Relaxed structures from a DFT study of the reaction SbCl3(g) → SbCl2* + Cl* (dissociative adsorption; the two halves go to the two atoms of one dimer) at whichever two nearby dimer atoms give the lowest path (bare Si and bare Si) on clean Si(001)-2×1

They can include metastable forms and reference structures, such as a clean host or a free molecule. Learned potentials proposed many of the starting structures, and made any amorphous part.

A slab (Cl3H32SbSi112), relaxed in r2SCAN+rVV10 with the first 64 atoms held:
148
Lattice="15.3748 0 0 0 15.3748 0 0 0 27.5" pbc="T T F"
H 1.922 0.789 6
H 5.766 0.789 6
H 9.609 0.789 6
H 13.453 0.789 6
H 1.922 3.055 6
H 5.766 3.055 6
H 9.609 3.055 6
H 13.453 3.055 6
H 1.922 4.633 6
H 5.766 4.633 6
H 9.609 4.633 6
H 13.453 4.633 6
H 1.922 6.899 6
H 5.766 6.899 6
H 9.609 6.899 6
H 13.453 6.899 6
H 1.922 8.476 6
H 5.766 8.476 6
H 9.609 8.476 6
H 13.453 8.476 6
H 1.922 10.742 6
H 5.766 10.742 6
H 9.609 10.742 6
H 13.453 10.742 6
H 1.922 12.32 6
H 5.766 12.32 6
H 9.609 12.32 6
H 13.453 12.32 6
H 1.922 14.586 6
H 5.766 14.586 6
H 9.609 14.586 6
H 13.453 14.586 6
Si 1.922 1.922 6.968
Si 5.766 1.922 6.968
Si 9.609 1.922 6.968
Si 13.453 1.922 6.968
Si 1.922 5.766 6.968
Si 5.766 5.766 6.968
Si 9.609 5.766 6.968
Si 13.453 5.766 6.968
Si 1.922 9.609 6.968
Si 5.766 9.609 6.968
Si 9.609 9.609 6.968
Si 13.453 9.609 6.968
Si 1.922 13.453 6.968
Si 5.766 13.453 6.968
Si 9.609 13.453 6.968
Si 13.453 13.453 6.968
Si 0 1.922 8.327
Si 3.844 1.922 8.327
Si 7.687 1.922 8.327
Si 11.531 1.922 8.327
Si 0 5.766 8.327
Si 3.844 5.766 8.327
Si 7.687 5.766 8.327
Si 11.531 5.766 8.327
Si 0 9.609 8.327
Si 3.844 9.609 8.327
Si 7.687 9.609 8.327
Si 11.531 9.609 8.327
Si 0 13.453 8.327
Si 3.844 13.453 8.327
Si 7.687 13.453 8.327
Si 11.531 13.453 8.327
Si 3.864 0.001 9.693
Si 7.627 0.003 9.691
Si 11.536 0.003 9.695
Si 15.308 0.001 9.683
Si 3.901 3.838 9.675
Si 7.673 3.84 9.683
Si 11.599 3.839 9.679
Si 15.358 3.841 9.681
Si 3.857 7.69 9.681
Si 7.634 7.688 9.678
Si 11.568 7.694 9.672
Si 15.316 7.689 9.679
Si 3.902 11.532 9.682
Si 7.669 11.53 9.688
Si 11.581 11.527 9.693
Si 15.353 11.532 9.684
Si 1.889 -0.001 10.942
Si 1.95 3.838 10.936
Si 9.644 3.826 10.936
Si 1.892 7.686 10.943
Si 9.604 7.695 10.915
Si 1.947 11.532 10.94
Si 9.57 0.018 10.971
Si 9.624 11.522 10.967
Si 13.42 0.006 11.144
Si 5.784 3.824 11.124
Si 13.486 3.842 11.137
Si 5.74 7.691 11.125
Si 13.436 7.688 11.14
Si 5.789 11.542 11.141
Si 13.477 11.532 11.143
Si 5.744 0.007 11.158
Si 9.691 5.772 12.2
Si 1.92 1.921 12.269
Si 9.598 1.939 12.317
Si 1.925 5.757 12.261
Si 1.915 9.611 12.266
Si 9.631 9.584 12.281
Si 1.918 13.451 12.27
Si 9.605 13.455 12.282
Si 5.733 5.755 12.499
Si 13.461 5.762 12.538
Si 5.735 9.611 12.538
Si 13.45 13.456 12.548
Si 5.776 1.931 12.579
Si 13.443 1.927 12.555
Si 13.454 9.611 12.55
Si 5.765 13.456 12.566
Si 7.823 5.739 13.599
Si 0.101 1.818 13.801
Si 3.734 2.035 13.808
Si 11.431 2.071 13.834
Si 3.735 5.653 13.794
Si 11.435 5.659 13.772
Si 0.11 5.868 13.795
Si 0.104 9.5 13.807
Si 7.764 9.584 13.782
Si 3.722 9.723 13.804
Si 11.423 9.677 13.802
Si 3.73 13.347 13.809
Si 11.424 13.372 13.805
Si 0.101 13.557 13.804
Si 7.794 13.58 13.827
Si 7.803 1.869 13.862
Si 2.845 0.006 14.54
Si 10.555 0.038 14.549
Si 0.994 3.843 14.539
Si 2.858 7.684 14.531
Si 0.986 11.529 14.541
Si 8.725 11.572 14.561
Si 8.63 3.893 14.788
Si 8.486 7.606 14.852
Si 10.88 7.655 14.893
Si 10.941 11.526 15.23
Si 0.62 0.002 15.258
Si 8.335 0.02 15.267
Si 3.22 3.85 15.269
Si 10.973 3.889 15.311
Si 0.634 7.679 15.26
Si 3.21 11.533 15.273
Cl 7.62 4.491 16.848
Cl 5.415 7.385 16.814
Cl 11.403 7.627 16.928
Sb 7.704 6.995 17.269

A slab (Cl3H32SbSi112), relaxed in r2SCAN+rVV10 with the first 64 atoms held:
148
Lattice="15.3748 0 0 0 15.3748 0 0 0 27.5" pbc="T T F"
H 1.922 0.789 6
H 5.766 0.789 6
H 9.609 0.789 6
H 13.453 0.789 6
H 1.922 3.055 6
H 5.766 3.055 6
H 9.609 3.055 6
H 13.453 3.055 6
H 1.922 4.633 6
H 5.766 4.633 6
H 9.609 4.633 6
H 13.453 4.633 6
H 1.922 6.899 6
H 5.766 6.899 6
H 9.609 6.899 6
H 13.453 6.899 6
H 1.922 8.476 6
H 5.766 8.476 6
H 9.609 8.476 6
H 13.453 8.476 6
H 1.922 10.742 6
H 5.766 10.742 6
H 9.609 10.742 6
H 13.453 10.742 6
H 1.922 12.32 6
H 5.766 12.32 6
H 9.609 12.32 6
H 13.453 12.32 6
H 1.922 14.586 6
H 5.766 14.586 6
H 9.609 14.586 6
H 13.453 14.586 6
Si 1.922 1.922 6.968
Si 5.766 1.922 6.968
Si 9.609 1.922 6.968
Si 13.453 1.922 6.968
Si 1.922 5.766 6.968
Si 5.766 5.766 6.968
Si 9.609 5.766 6.968
Si 13.453 5.766 6.968
Si 1.922 9.609 6.968
Si 5.766 9.609 6.968
Si 9.609 9.609 6.968
Si 13.453 9.609 6.968
Si 1.922 13.453 6.968
Si 5.766 13.453 6.968
Si 9.609 13.453 6.968
Si 13.453 13.453 6.968
Si 0 1.922 8.327
Si 3.844 1.922 8.327
Si 7.687 1.922 8.327
Si 11.531 1.922 8.327
Si 0 5.766 8.327
Si 3.844 5.766 8.327
Si 7.687 5.766 8.327
Si 11.531 5.766 8.327
Si 0 9.609 8.327
Si 3.844 9.609 8.327
Si 7.687 9.609 8.327
Si 11.531 9.609 8.327
Si 0 13.453 8.327
Si 3.844 13.453 8.327
Si 7.687 13.453 8.327
Si 11.531 13.453 8.327
Si 7.626 0 9.683
Si 11.547 0.001 9.683
Si 3.908 3.846 9.69
Si 7.67 3.845 9.69
Si 11.599 3.844 9.682
Si 15.371 3.847 9.696
Si 3.858 7.687 9.688
Si 7.63 7.682 9.674
Si 11.542 7.684 9.681
Si 15.305 7.683 9.679
Si 3.904 11.532 9.68
Si 7.675 11.536 9.678
Si 11.587 11.533 9.677
Si 15.342 11.539 9.673
Si 3.863 15.369 9.692
Si 15.32 15.369 9.691
Si 9.644 3.841 10.94
Si 1.88 7.669 10.939
Si 9.578 7.679 10.94
Si 1.934 11.542 10.918
Si 9.637 11.528 10.941
Si 9.58 15.373 10.943
Si 1.964 3.86 10.97
Si 1.9 15.361 10.966
Si 5.742 0.004 11.147
Si 13.424 0.007 11.138
Si 13.487 3.849 11.143
Si 5.75 7.673 11.127
Si 13.415 7.678 11.133
Si 5.8 11.541 11.127
Si 13.47 11.533 11.132
Si 5.793 3.851 11.155
Si 1.862 9.621 12.21
Si 1.932 1.919 12.278
Si 9.614 1.92 12.268
Si 1.944 5.782 12.322
Si 9.616 5.759 12.271
Si 9.601 9.602 12.261
Si 1.936 13.419 12.303
Si 9.611 13.45 12.268
Si 5.807 9.606 12.498
Si 13.422 9.605 12.523
Si 13.433 13.457 12.537
Si 5.774 1.924 12.561
Si 13.455 1.927 12.55
Si 5.765 5.775 12.573
Si 13.464 5.767 12.557
Si 5.79 13.453 12.553
Si 3.73 9.662 13.609
Si 0.113 1.839 13.798
Si 7.805 1.815 13.81
Si 3.748 2.043 13.818
Si 11.428 2.031 13.804
Si 11.434 5.654 13.805
Si 0.108 5.903 13.832
Si 7.802 5.872 13.809
Si 0.056 9.46 13.771
Si 7.798 9.498 13.805
Si 11.412 9.713 13.795
Si 11.419 13.34 13.808
Si 3.779 13.386 13.836
Si 0.074 13.567 13.802
Si 7.809 13.559 13.814
Si 3.75 5.723 13.863
Si 10.55 0 14.542
Si 8.687 3.846 14.545
Si 0.996 3.875 14.546
Si 10.54 7.68 14.531
Si 0.847 11.5 14.497
Si 8.678 11.523 14.549
Si 2.847 0.026 14.562
Si 2.958 7.768 14.752
Si 3.141 11.433 15.043
Si 0.616 0.011 15.248
Si 8.328 0.001 15.27
Si 10.912 3.843 15.267
Si 3.217 3.865 15.253
Si 0.597 7.722 15.314
Si 8.322 7.687 15.26
Si 10.908 11.522 15.269
Cl 5.986 10.277 16.805
Sb 3.779 9.382 16.997
Cl 4.578 7.483 18.235
Cl 2.92 10.433 18.931

A slab (Cl3H32SbSi112), relaxed in r2SCAN+rVV10 with the first 64 atoms held:
148
Lattice="15.3748 0 0 0 15.3748 0 0 0 27.5" pbc="T T F"
H 1.922 0.789 6
H 5.766 0.789 6
H 9.609 0.789 6
H 13.453 0.789 6
H 1.922 3.055 6
H 5.766 3.055 6
H 9.609 3.055 6
H 13.453 3.055 6
H 1.922 4.633 6
H 5.766 4.633 6
H 9.609 4.633 6
H 13.453 4.633 6
H 1.922 6.899 6
H 5.766 6.899 6
H 9.609 6.899 6
H 13.453 6.899 6
H 1.922 8.476 6
H 5.766 8.476 6
H 9.609 8.476 6
H 13.453 8.476 6
H 1.922 10.742 6
H 5.766 10.742 6
H 9.609 10.742 6
H 13.453 10.742 6
H 1.922 12.32 6
H 5.766 12.32 6
H 9.609 12.32 6
H 13.453 12.32 6
H 1.922 14.586 6
H 5.766 14.586 6
H 9.609 14.586 6
H 13.453 14.586 6
Si 1.922 1.922 6.968
Si 5.766 1.922 6.968
Si 9.609 1.922 6.968
Si 13.453 1.922 6.968
Si 1.922 5.766 6.968
Si 5.766 5.766 6.968
Si 9.609 5.766 6.968
Si 13.453 5.766 6.968
Si 1.922 9.609 6.968
Si 5.766 9.609 6.968
Si 9.609 9.609 6.968
Si 13.453 9.609 6.968
Si 1.922 13.453 6.968
Si 5.766 13.453 6.968
Si 9.609 13.453 6.968
Si 13.453 13.453 6.968
Si 0 1.922 8.327
Si 3.844 1.922 8.327
Si 7.687 1.922 8.327
Si 11.531 1.922 8.327
Si 0 5.766 8.327
Si 3.844 5.766 8.327
Si 7.687 5.766 8.327
Si 11.531 5.766 8.327
Si 0 9.609 8.327
Si 3.844 9.609 8.327
Si 7.687 9.609 8.327
Si 11.531 9.609 8.327
Si 0 13.453 8.327
Si 3.844 13.453 8.327
Si 7.687 13.453 8.327
Si 11.531 13.453 8.327
Si 3.86 0.004 9.681
Si 11.548 0.001 9.691
Si 15.314 0.002 9.681
Si 3.905 3.842 9.678
Si 7.679 3.844 9.691
Si 11.591 3.845 9.689
Si 15.358 3.843 9.686
Si 3.857 7.686 9.682
Si 7.624 7.684 9.677
Si 11.553 7.688 9.678
Si 15.318 7.684 9.674
Si 3.9 11.532 9.679
Si 7.665 11.534 9.684
Si 11.577 11.528 9.691
Si 15.355 11.535 9.683
Si 7.642 15.371 9.695
Si 1.893 0.002 10.939
Si 1.954 3.843 10.94
Si 1.891 7.686 10.941
Si 9.582 7.678 10.927
Si 1.948 11.533 10.94
Si 9.641 3.849 10.966
Si 9.618 11.53 10.962
Si 9.596 15.359 10.977
Si 5.737 0.008 11.132
Si 13.429 0.007 11.141
Si 5.792 3.839 11.132
Si 13.482 3.843 11.144
Si 5.736 7.681 11.13
Si 13.438 7.675 11.124
Si 5.784 11.536 11.133
Si 13.476 11.545 11.134
Si 9.57 9.586 12.248
Si 1.928 1.922 12.268
Si 9.617 1.922 12.296
Si 1.926 5.764 12.269
Si 9.649 5.784 12.276
Si 1.914 9.61 12.266
Si 9.613 13.435 12.315
Si 1.926 13.455 12.266
Si 5.756 5.758 12.533
Si 13.459 5.763 12.548
Si 5.739 9.602 12.529
Si 13.474 9.608 12.505
Si 5.754 13.467 12.53
Si 5.769 1.926 12.551
Si 13.454 1.923 12.56
Si 13.464 13.467 12.551
Si 11.419 9.611 13.675
Si 0.113 1.816 13.803
Si 7.79 1.825 13.823
Si 3.742 2.029 13.806
Si 11.435 2.042 13.834
Si 3.741 5.657 13.806
Si 11.437 5.695 13.809
Si 7.795 5.803 13.76
Si 0.109 5.872 13.801
Si 0.1 9.501 13.802
Si 7.759 9.581 13.774
Si 3.727 9.718 13.797
Si 3.74 13.35 13.799
Si 11.461 13.427 13.848
Si 0.115 13.566 13.8
Si 7.774 13.574 13.777
Si 2.858 0.002 14.541
Si 0.997 3.846 14.539
Si 8.73 3.822 14.54
Si 2.853 7.687 14.535
Si 0.99 11.532 14.532
Si 10.499 0.047 14.555
Si 8.391 11.581 14.817
Si 10.869 7.7 14.902
Si 8.463 7.7 15.015
Si 10.745 11.434 14.984
Si 0.633 0.002 15.263
Si 8.276 0 15.261
Si 3.221 3.844 15.265
Si 10.941 3.873 15.27
Si 0.628 7.686 15.261
Si 3.216 11.533 15.258
Cl 11.85 7.87 16.791
Cl 7.641 7.514 16.914
Cl 7.825 11.678 16.915
Sb 10.216 10.286 17.198
